Relaxed point defects in ScY2N3 (Immm)

Each is one defect in a periodic cell, named by the atoms that it adds and removes. Nearby atoms may have rearranged, and its site needn't be the most stable one. Unless it was free, the lattice is the bulk crystal's, which may come from another functional.

One N vacancy (N29Sc10Y20), relaxed in r2SCAN:
59
Lattice="-8.4159 -2.3949 5.0608 0 4.7899 -10.1216 -5.0496 -7.1848 -5.0608" pbc="T T T"
Y -1.686 2.388 -11.8
Y -5.101 -2.392 -11.725
N -5.041 -0.004 -11.732
N -10.096 -2.432 -10.117
N -6.728 -2.393 -10.124
Sc -3.366 -0.014 -10.121
N -8.415 -4.796 -8.524
N -5.053 -4.79 -8.529
N -5.047 0.001 -8.526
Y -8.423 -2.396 -8.441
Y -5.051 -2.391 -8.421
Y -1.672 2.399 -8.449
Y -10.048 -4.79 -6.666
Y -6.729 -4.774 -6.742
N -10.102 -2.397 -6.662
N -3.37 -2.392 -6.652
Y -6.734 0.016 -6.723
Y -3.358 -0.009 -6.749
N -6.721 -2.398 -6.65
N -6.732 2.394 -6.637
N -3.379 2.395 -6.644
Sc -11.786 -7.174 -5.059
N -11.782 -4.786 -5.067
N -8.422 -4.761 -5.064
N -5.051 -4.811 -5.054
Sc -8.416 -2.4 -5.054
Sc -5.049 -2.387 -5.076
N -8.418 0.019 -5.055
N -5.047 0.006 -5.051
N -1.68 -0.004 -5.057
Sc -4.934 2.403 -5.148
Sc -1.662 2.384 -5.048
N -10.095 -7.183 -3.466
N -6.733 -7.179 -3.465
N -10.101 -2.392 -3.462
N -6.736 -2.369 -3.461
N -3.362 -2.419 -3.461
Y -10.099 -4.792 -3.363
Y -6.723 -4.798 -3.38
Y -3.367 -4.73 -3.385
Y -6.732 -0.059 -3.381
Y -3.377 0.01 -3.391
Y -11.78 -7.201 -1.663
Y -8.42 -7.172 -1.679
Y -8.419 -2.401 -1.672
Y -5.052 -2.398 -1.664
N -8.425 -4.79 -1.595
N -8.412 0.009 -1.598
N -5.053 0.007 -1.602
N -1.668 -0.001 -1.585
Sc -0.116 0.002 -0.086
Sc -10.091 -4.772 -0.001
Sc -6.743 -4.778 0.018
N -6.732 -2.41 0.002
N -3.37 -2.366 0.001
Sc -3.388 -0.029 0.014
N -8.416 -4.791 1.594
Y -8.413 -2.394 1.662
Y -5.052 -2.399 1.661
